Relaxed structures from a DFT study of gaseous SiH3CH2SiH2Me; name: 1,3-disilabutane

They can include metastable forms and fragments. An ion may have rearranged or come apart. Learned potentials proposed many of the starting structures.

The neutral form of the molecule with SMILES C[SiH2]C[SiH3] (2 C, 10 H and 2 Si atoms, singlet), relaxed in ωB97X-D3(BJ):
14
pbc="F F F"
C -1.76 0.623 0.475
Si -0.899 -0.927 -0.118
C 0.942 -0.847 0.212
Si 1.736 0.703 -0.459
H -2.848 0.549 0.328
H -1.403 1.51 -0.072
H -1.571 0.79 1.548
H -1.486 -2.117 0.561
H -1.113 -1.092 -1.584
H 1.424 -1.727 -0.244
H 1.123 -0.9 1.299
H 3.221 0.622 -0.416
H 1.321 0.927 -1.871
H 1.314 1.886 0.339

The cation of the molecule with SMILES C[SiH2]C[SiH3] (2 C, 10 H and 2 Si atoms, charge +1, doublet), relaxed in ωB97X-D3(BJ):
14
pbc="F F F"
C -1.41 0.554 1.616
Si -0.332 -0.634 0.665
C 0.62 0.746 -0.401
Si 1.137 -0.544 -1.783
H -1.96 -0.108 2.314
H -2.133 1.07 0.971
H -0.826 1.277 2.201
H 0.709 -1.333 1.438
H -1.057 -1.527 -0.26
H -0.003 1.536 -0.842
H 1.419 1.16 0.23
H 0 -0.69 -2.705
H 2.259 0.297 -2.286
H 1.578 -1.805 -1.159

The neutral form of the molecule with SMILES C[SiH]C[SiH3] (2 C, 9 H and 2 Si atoms, doublet), relaxed in ωB97X-D3(BJ):
13
pbc="F F F"
C -1.886 -0.02 0.789
Si -1.114 -0.311 -0.898
C 0.538 0.564 -1.059
Si 1.786 -0.028 0.202
H -1.255 -0.446 1.587
H -2.002 1.057 0.987
H -2.879 -0.489 0.853
H -0.921 -1.776 -1.131
H 0.395 1.651 -0.94
H 0.945 0.392 -2.068
H 1.961 -1.502 0.097
H 1.32 0.29 1.578
H 3.112 0.618 0.003

The cation of the molecule with SMILES C[SiH]C[SiH3] (2 C, 9 H and 2 Si atoms, charge +1, singlet), relaxed in ωB97X-D3(BJ):
13
pbc="F F F"
C 1.96 0.235 -0.363
Si 0.365 -0.668 -0.344
C -0.767 -0.551 1.116
Si -1.746 0.597 0.034
H 1.883 1.197 0.166
H 2.715 -0.381 0.155
H 2.307 0.409 -1.392
H 0.156 -1.83 -1.222
H -0.33 -0.071 2.001
H -1.285 -1.482 1.378
H -1.619 2.042 0.274
H -0.67 0.414 -1.2
H -2.97 0.088 -0.603

The anion of the molecule with SMILES C[SiH]C[SiH3] (2 C, 9 H and 2 Si atoms, charge -1, singlet), relaxed in ωB97X-D3(BJ):
13
pbc="F F F"
C -1.993 0.144 0.293
Si -0.931 -0.223 -1.302
C 0.696 0.745 -0.733
Si 1.667 -0.348 0.382
H -1.439 0.006 1.24
H -2.362 1.186 0.264
H -2.882 -0.511 0.322
H -0.447 -1.632 -0.868
H 0.384 1.67 -0.218
H 1.309 1.042 -1.6
H 2.259 -1.507 -0.351
H 0.875 -0.881 1.53
H 2.865 0.309 1.04

The neutral form of the molecule with SMILES C[SiH2][CH][SiH3] (2 C, 9 H and 2 Si atoms, doublet), relaxed in ωB97X-D3(BJ):
13
pbc="F F F"
C 1.717 0.517 0.508
Si 0.941 -0.952 -0.347
C -0.89 -0.771 -0.527
Si -1.96 0.621 0.032
H 1.54 1.444 -0.058
H 1.302 0.652 1.519
H 2.805 0.376 0.602
H 1.23 -2.198 0.422
H 1.545 -1.128 -1.701
H -1.41 -1.604 -1.022
H -2.939 0.152 1.054
H -2.736 1.179 -1.111
H -1.147 1.712 0.629

The anion of the molecule with SMILES C[SiH2][CH][SiH3] (2 C, 9 H and 2 Si atoms, charge -1, singlet), relaxed in ωB97X-D3(BJ):
13
pbc="F F F"
C 2.262 -0.008 -0.026
Si 0.555 0.844 0.049
C -0.797 -0.072 0.748
Si -2.182 -0.663 -0.196
H 3.039 0.658 -0.443
H 2.576 -0.311 0.988
H 2.207 -0.921 -0.644
H 0.918 2.144 0.753
H 0.278 1.258 -1.373
H -0.771 -0.293 1.825
H -2.4 -2.166 -0.285
H -2.111 -0.238 -1.637
H -3.573 -0.232 0.242

The neutral form of the molecule with SMILES C[SiH2]C[SiH2] (2 C, 9 H and 2 Si atoms, doublet), relaxed in ωB97X-D3(BJ):
13
pbc="F F F"
C 1.106 0.65 -1.166
Si 0.392 -0.917 -0.44
C -1.248 -0.59 0.41
Si -1.102 0.704 1.75
H 2.036 0.437 -1.716
H 1.336 1.384 -0.378
H 0.394 1.115 -1.866
H 1.337 -1.493 0.557
H 0.2 -1.928 -1.52
H -1.988 -0.26 -0.337
H -1.614 -1.534 0.845
H 0.008 0.376 2.692
H -0.857 2.056 1.167

The anion of the molecule with SMILES C[SiH2]C[SiH2] (2 C, 9 H and 2 Si atoms, charge -1, singlet), relaxed in ωB97X-D3(BJ):
13
pbc="F F F"
C 1.548 0.318 -0.566
Si 0.303 -0.984 -0.027
C -1.069 -0.328 1.008
Si -2.034 1.138 0.101
H 2.38 -0.136 -1.13
H 1.964 0.833 0.316
H 1.048 1.073 -1.189
H -0.221 -1.683 -1.242
H 1.129 -2.049 0.671
H -0.683 0.059 1.967
H -1.778 -1.138 1.252
H -1.694 0.725 -1.349
H -0.893 2.172 0.185
